Relaxed structures: AgMg(110) on VC(001) (rock salt structure)

The metal film is strained to fit the substrate, and the learned potential PET-MAD placed it. DFT then relaxed the substrate's upper half and the film's two nearest planes, with the rest of the film rigid.

The interface (24 Ag, 44 C, 24 Mg and 44 V atoms), relaxed in r2SCAN+rVV10:
136
Lattice="2.9262 5.8524 0 -11.7048 8.7786 0 0 0 26.5797" pbc="T T F"
C -1.464 1.463 5.5
C -4.39 4.389 5.5
C -1.464 4.389 5.5
C 1.462 4.389 5.5
C -7.316 7.315 5.5
C -4.39 7.315 5.5
C -1.464 7.315 5.5
C -10.242 10.241 5.5
C -7.316 10.241 5.5
C -4.39 10.241 5.5
C -7.316 13.168 5.5
V 0 0 5.676
V -2.927 2.926 5.676
V 0 2.926 5.676
V -5.853 5.852 5.676
V -2.927 5.852 5.676
V 0 5.852 5.676
V -8.779 8.778 5.676
V -5.853 8.778 5.676
V -2.927 8.778 5.676
V -8.779 11.704 5.676
V -5.853 11.704 5.676
C 0 0 7.616
V -1.463 1.463 7.617
C -2.926 2.926 7.616
C 0 2.926 7.616
V -4.389 4.389 7.617
V -1.463 4.389 7.617
V 1.463 4.389 7.617
C -5.852 5.853 7.616
C -2.926 5.853 7.616
C 0 5.853 7.616
V -7.316 7.316 7.617
V -4.389 7.316 7.617
V -1.463 7.316 7.617
C -8.779 8.779 7.616
C -5.852 8.779 7.616
C -2.926 8.779 7.616
V -10.242 10.242 7.617
V -7.315 10.242 7.617
V -4.389 10.242 7.617
C -8.779 11.705 7.616
C -5.852 11.705 7.616
V -7.315 13.168 7.617
V -2.913 2.941 9.641
V -0.01 2.902 9.638
V -5.859 5.867 9.629
V -2.918 5.866 9.646
V 0.002 5.86 9.633
V 2.92 5.85 9.641
V -8.769 8.767 9.629
V -5.851 8.784 9.642
V -2.914 8.785 9.629
V -8.786 11.696 9.627
V -5.852 11.699 9.642
C -1.462 1.461 9.709
C -4.387 4.407 9.691
C -1.46 4.394 9.712
C 1.452 4.38 9.7
C -7.315 7.316 9.695
C -4.38 7.327 9.705
C -1.451 7.327 9.701
C -10.239 10.226 9.691
C -7.317 10.241 9.693
C -4.384 10.242 9.693
C -7.324 13.159 9.705
V -1.443 1.445 11.646
V -4.41 4.432 11.612
V 1.417 4.357 11.612
V -7.316 7.315 11.619
V -4.365 7.349 11.642
V -1.415 7.352 11.617
V -10.215 10.201 11.612
V -7.312 10.233 11.623
V -4.387 10.25 11.622
V -7.341 13.134 11.64
V -1.476 4.413 11.651
C 2.908 5.819 11.842
C -5.843 5.866 11.787
C -2.904 5.888 11.839
C 0.003 5.855 11.806
C -8.786 8.765 11.787
C -5.865 8.783 11.804
C -2.919 8.807 11.822
C -8.783 11.679 11.825
C -5.838 11.7 11.803
C 0.006 2.905 11.859
C -2.927 2.951 11.856
Mg -6.311 8.752 14.042
Mg -5.391 11.71 14.041
Mg 0.462 2.137 14.08
Mg -3.391 3.674 14.078
Mg 2.534 5.077 14.071
Ag -5.37 6.065 14.092
Mg -2.532 6.588 14.067
Ag -9.26 8.54 14.093
Ag -3.427 9.226 14.151
Ag -8.273 11.225 14.158
Ag 0.573 7.092 14.346
Ag -0.612 4.546 14.384
Ag 1.517 3.467 16.301
Ag -7.311 7.298 16.282
Ag -1.514 8.193 16.298
Mg -4.418 7.734 16.39
Ag -5.848 10.226 16.433
Mg -7.28 12.714 16.392
Ag 0.01 0.518 16.468
Mg -1.469 2.897 16.483
Mg -5.86 4.817 16.489
Ag -2.928 5.294 16.47
Mg -8.761 9.776 16.492
Mg 0.008 5.834 16.644
Mg 0.74 1.929 18.776
Mg -3.65 3.88 18.776
Ag -0.724 4.368 18.776
Mg 2.203 4.856 18.776
Ag -5.113 6.319 18.776
Mg -2.187 6.806 18.776
Ag 0.74 7.294 18.776
Ag -9.502 8.269 18.776
Mg -6.576 8.757 18.776
Ag -3.65 9.245 18.776
Ag -8.039 11.196 18.776
Mg -5.113 11.683 18.776
Ag 0.008 0.466 21.1
Mg -1.455 2.905 21.1
Ag 1.471 3.392 21.1
Mg -5.844 4.856 21.1
Ag -2.918 5.343 21.1
Mg 0.008 5.831 21.1
Ag -7.308 7.294 21.1
Mg -4.381 7.782 21.1
Ag -1.455 8.27 21.1
Mg -8.771 9.733 21.1
Ag -5.844 10.22 21.1
Mg -7.308 12.659 21.1

The strained film alone (24 Ag and 24 Mg atoms), relaxed in r2SCAN+rVV10:
48
Lattice="2.9262 5.8524 0 -11.7048 8.7786 0 0 0 26.5797" pbc="T T F"
Mg 0.704 1.977 14.079
Mg -3.632 3.849 14.078
Mg 2.28 4.842 14.067
Mg -2.268 6.836 14.073
Mg -6.536 8.74 14.081
Mg -5.17 11.719 14.081
Ag -0.689 4.472 14.244
Ag -5.165 6.239 14.259
Ag 0.692 7.208 14.253
Ag -9.462 8.37 14.25
Ag -3.626 9.348 14.257
Ag -8.081 11.106 14.259
Ag -0.005 0.467 16.433
Mg -1.459 2.911 16.439
Ag 1.466 3.405 16.429
Ag -2.927 5.35 16.433
Ag -7.313 7.3 16.442
Mg -4.39 7.789 16.45
Ag -1.459 8.27 16.433
Ag -5.853 10.225 16.435
Mg -5.85 4.859 16.522
Mg -0.002 5.834 16.519
Mg -8.782 9.736 16.522
Mg -7.31 12.661 16.451
Mg 0.74 1.929 18.776
Mg -3.65 3.88 18.776
Ag -0.724 4.368 18.776
Mg 2.203 4.856 18.776
Ag -5.113 6.319 18.776
Mg -2.187 6.806 18.776
Ag 0.74 7.294 18.776
Ag -9.502 8.269 18.776
Mg -6.576 8.757 18.776
Ag -3.65 9.245 18.776
Ag -8.039 11.196 18.776
Mg -5.113 11.683 18.776
Ag 0.008 0.466 21.1
Mg -1.455 2.905 21.1
Ag 1.471 3.392 21.1
Mg -5.844 4.856 21.1
Ag -2.918 5.343 21.1
Mg 0.008 5.831 21.1
Ag -7.308 7.294 21.1
Mg -4.381 7.782 21.1
Ag -1.455 8.27 21.1
Mg -8.771 9.733 21.1
Ag -5.844 10.22 21.1
Mg -7.308 12.659 21.1

The substrate's slab alone (44 C and 44 V atoms), relaxed in r2SCAN+rVV10:
88
Lattice="2.9262 5.8524 0 -11.7048 8.7786 0 0 0 26.5797" pbc="T T F"
C -1.464 1.463 5.5
C -4.39 4.389 5.5
C -1.464 4.389 5.5
C 1.462 4.389 5.5
C -7.316 7.315 5.5
C -4.39 7.315 5.5
C -1.464 7.315 5.5
C -10.242 10.241 5.5
C -7.316 10.241 5.5
C -4.39 10.241 5.5
C -7.316 13.168 5.5
V 0 0 5.676
V -2.927 2.926 5.676
V 0 2.926 5.676
V -5.853 5.852 5.676
V -2.927 5.852 5.676
V 0 5.852 5.676
V -8.779 8.778 5.676
V -5.853 8.778 5.676
V -2.927 8.778 5.676
V -8.779 11.704 5.676
V -5.853 11.704 5.676
C 0 0 7.616
V -1.463 1.463 7.617
C -2.926 2.926 7.616
C 0 2.926 7.616
V -4.389 4.389 7.617
V -1.463 4.389 7.617
V 1.463 4.389 7.617
C -5.852 5.853 7.616
C -2.926 5.853 7.616
C 0 5.853 7.616
V -7.316 7.316 7.617
V -4.389 7.316 7.617
V -1.463 7.316 7.617
C -8.779 8.779 7.616
C -5.852 8.779 7.616
C -2.926 8.779 7.616
V -10.242 10.242 7.617
V -7.315 10.242 7.617
V -4.389 10.242 7.617
C -8.779 11.705 7.616
C -5.852 11.705 7.616
V -7.315 13.168 7.617
V 0.001 0.001 9.635
V -2.926 2.927 9.635
V 0.001 2.927 9.635
V -5.852 5.853 9.635
V -2.926 5.853 9.635
V 0.001 5.853 9.635
V -8.778 8.779 9.635
V -5.852 8.779 9.635
V -2.926 8.779 9.635
V -8.778 11.706 9.635
V -5.852 11.706 9.635
C -1.462 1.464 9.72
C -4.389 4.39 9.72
C -1.463 4.39 9.72
C 1.464 4.39 9.72
C -7.315 7.316 9.72
C -4.389 7.316 9.72
C -1.463 7.316 9.72
C -10.241 10.242 9.72
C -7.315 10.242 9.72
C -4.389 10.242 9.72
C -7.315 13.169 9.72
V -1.462 1.464 11.633
V -4.389 4.39 11.633
V -1.462 4.39 11.633
V 1.464 4.39 11.633
V -7.315 7.316 11.633
V -4.389 7.316 11.633
V -1.462 7.316 11.633
V -10.241 10.242 11.633
V -7.315 10.242 11.633
V -4.389 10.242 11.633
V -7.315 13.169 11.633
C 0.001 0.001 11.8
C -2.926 2.927 11.8
C 0.001 2.927 11.8
C -5.852 5.853 11.8
C -2.926 5.853 11.8
C 0.001 5.853 11.8
C -8.778 8.779 11.8
C -5.852 8.779 11.8
C -2.926 8.779 11.8
C -8.778 11.706 11.8
C -5.852 11.706 11.8

The strained film alone (24 Ag and 24 Mg atoms), relaxed in r2SCAN+rVV10:
48
Lattice="2.9262 5.8524 0 -11.7048 8.7786 0 0 0 26.5797" pbc="T T F"
Mg 0.8 1.917 13.933
Mg -3.59 3.868 13.933
Mg 2.263 4.843 13.933
Mg -2.126 6.794 13.933
Mg -6.516 8.745 13.933
Mg -5.053 11.671 13.933
Ag -0.66 4.355 14.125
Ag -5.049 6.306 14.125
Ag 0.803 7.282 14.125
Ag -9.439 8.257 14.125
Ag -3.586 9.232 14.125
Ag -7.976 11.183 14.125
Ag 0.077 0.448 16.273
Ag 1.54 3.374 16.273
Ag -2.849 5.325 16.273
Ag -7.238 7.276 16.273
Ag -1.386 8.251 16.273
Ag -5.775 10.202 16.273
Mg -1.385 2.887 16.367
Mg -5.775 4.838 16.367
Mg 0.078 5.813 16.367
Mg -4.312 7.764 16.367
Mg -8.701 9.715 16.367
Mg -7.238 12.641 16.367
Mg 0.811 1.911 18.654
Mg -3.579 3.861 18.654
Ag -0.652 4.349 18.654
Mg 2.274 4.837 18.654
Ag -5.042 6.3 18.654
Mg -2.116 6.788 18.654
Ag 0.811 7.275 18.654
Ag -9.431 8.251 18.654
Mg -6.505 8.738 18.654
Ag -3.579 9.226 18.654
Ag -7.968 11.177 18.654
Mg -5.042 11.665 18.654
Ag 0.079 0.448 20.978
Mg -1.384 2.886 20.978
Ag 1.542 3.374 20.978
Mg -5.773 4.837 20.978
Ag -2.847 5.325 20.978
Mg 0.079 5.812 20.978
Ag -7.236 7.275 20.978
Mg -4.31 7.763 20.978
Ag -1.384 8.251 20.978
Mg -8.7 9.714 20.978
Ag -5.773 10.202 20.978
Mg -7.236 12.64 20.978
